Relaxed structures: Ir(111) on HfO2(110) (polar orthorhombic hafnia structure)

The metal film is strained to fit the substrate, and the learned potential PET-MAD placed it. DFT then relaxed the substrate's upper half and the film's two nearest planes, with the rest of the film rigid.

The substrate's slab alone (24 Hf and 48 O atoms), relaxed in r2SCAN+rVV10:
72
Lattice="-7.2482 0 0 0 -10.0897 0 0 0 29.14" pbc="T T F"
O -2.454 -8.888 5.5
O -6.848 -6.695 5.515
O -2.454 -3.844 5.5
O -6.848 -1.65 5.515
O -2.361 -6.276 5.671
O -2.361 -1.231 5.671
Hf -4.039 -10.083 5.947
Hf -4.039 -5.038 5.947
O -5.944 -9.263 6.04
Hf -0.706 -5.118 5.973
O -5.944 -4.218 6.04
Hf -0.706 -0.073 5.973
O -4.441 -6.856 6.796
O -4.441 -1.812 6.796
Hf -2.484 -7.581 7.228
Hf -6.286 -7.548 7.247
Hf -6.286 -2.503 7.247
Hf -2.484 -2.536 7.228
O -0.796 -8.823 7.597
O -0.796 -3.778 7.597
O -3.631 -9.372 7.706
O -0.757 -6.28 7.702
O -3.631 -4.327 7.706
O -0.757 -1.235 7.702
O -5.897 -8.835 9.059
O -3.083 -6.873 9.101
O -5.897 -3.79 9.059
O -3.083 -1.828 9.101
O -5.811 -6.303 9.154
O -5.811 -1.258 9.154
Hf -0.362 -10.074 9.394
Hf -0.362 -5.029 9.394
Hf -4.152 -5.066 9.566
Hf -4.152 -0.022 9.566
O -2.184 -9.397 9.977
O -2.184 -4.352 9.977
O -0.677 -6.874 10.413
O -0.677 -1.83 10.413
Hf -5.964 -7.589 10.815
Hf -5.964 -2.544 10.815
Hf -2.507 -7.55 10.987
Hf -2.507 -2.505 10.987
O -4.307 -8.825 11.227
O -4.307 -3.78 11.227
O -7.035 -9.395 11.28
O -4.221 -6.312 11.321
O -7.035 -4.35 11.28
O -4.221 -1.267 11.321
O -2.113 -8.8 12.678
O -6.484 -6.847 12.676
O -2.113 -3.755 12.678
O -6.484 -1.803 12.676
O -2.074 -6.298 12.784
O -2.074 -1.254 12.784
Hf -3.831 -10.068 13.134
Hf -3.831 -5.023 13.134
Hf -0.384 -5.057 13.153
Hf -0.384 -0.012 13.153
O -5.676 -9.377 13.584
O -5.676 -4.332 13.584
O -4.173 -6.738 14.342
O -4.173 -1.693 14.342
Hf -6.078 -7.559 14.434
Hf -2.164 -7.639 14.407
Hf -2.164 -2.594 14.407
Hf -6.078 -2.514 14.434
O -0.508 -8.797 14.709
O -0.508 -3.752 14.709
O -3.27 -9.215 14.865
O -0.415 -6.364 14.882
O -3.27 -4.17 14.865
O -0.415 -1.319 14.882

The strained film alone (44 Ir atoms), relaxed in r2SCAN+rVV10:
44
Lattice="-7.2482 0 0 0 -10.0897 0 0 0 29.14" pbc="T T F"
Ir -2.507 -9.902 17.273
Ir -7.119 -8.984 17.273
Ir -4.484 -8.067 17.273
Ir -1.848 -7.15 17.273
Ir -6.46 -6.233 17.273
Ir -3.825 -5.315 17.273
Ir -1.189 -4.398 17.273
Ir -5.801 -3.481 17.273
Ir -3.166 -2.564 17.273
Ir -0.53 -1.646 17.273
Ir -5.143 -0.729 17.273
Ir -4.068 -9.608 19.417
Ir -1.432 -8.691 19.417
Ir -6.045 -7.774 19.417
Ir -3.409 -6.856 19.417
Ir -0.773 -5.939 19.417
Ir -5.386 -5.022 19.417
Ir -2.75 -4.104 19.417
Ir -0.115 -3.187 19.417
Ir -4.727 -2.27 19.417
Ir -2.091 -1.353 19.417
Ir -6.704 -0.436 19.417
Ir -5.628 -9.315 21.575
Ir -2.992 -8.397 21.575
Ir -0.356 -7.48 21.575
Ir -4.969 -6.563 21.575
Ir -2.333 -5.646 21.575
Ir -6.946 -4.728 21.575
Ir -4.31 -3.811 21.575
Ir -1.674 -2.894 21.575
Ir -6.287 -1.977 21.575
Ir -3.651 -1.059 21.575
Ir -1.015 -0.142 21.575
Ir -2.553 -9.926 23.788
Ir -7.165 -9.009 23.788
Ir -4.53 -8.092 23.788
Ir -1.894 -7.174 23.788
Ir -6.506 -6.257 23.788
Ir -3.871 -5.34 23.788
Ir -1.235 -4.423 23.788
Ir -5.848 -3.505 23.788
Ir -3.212 -2.588 23.788
Ir -0.576 -1.671 23.788
Ir -5.189 -0.754 23.788
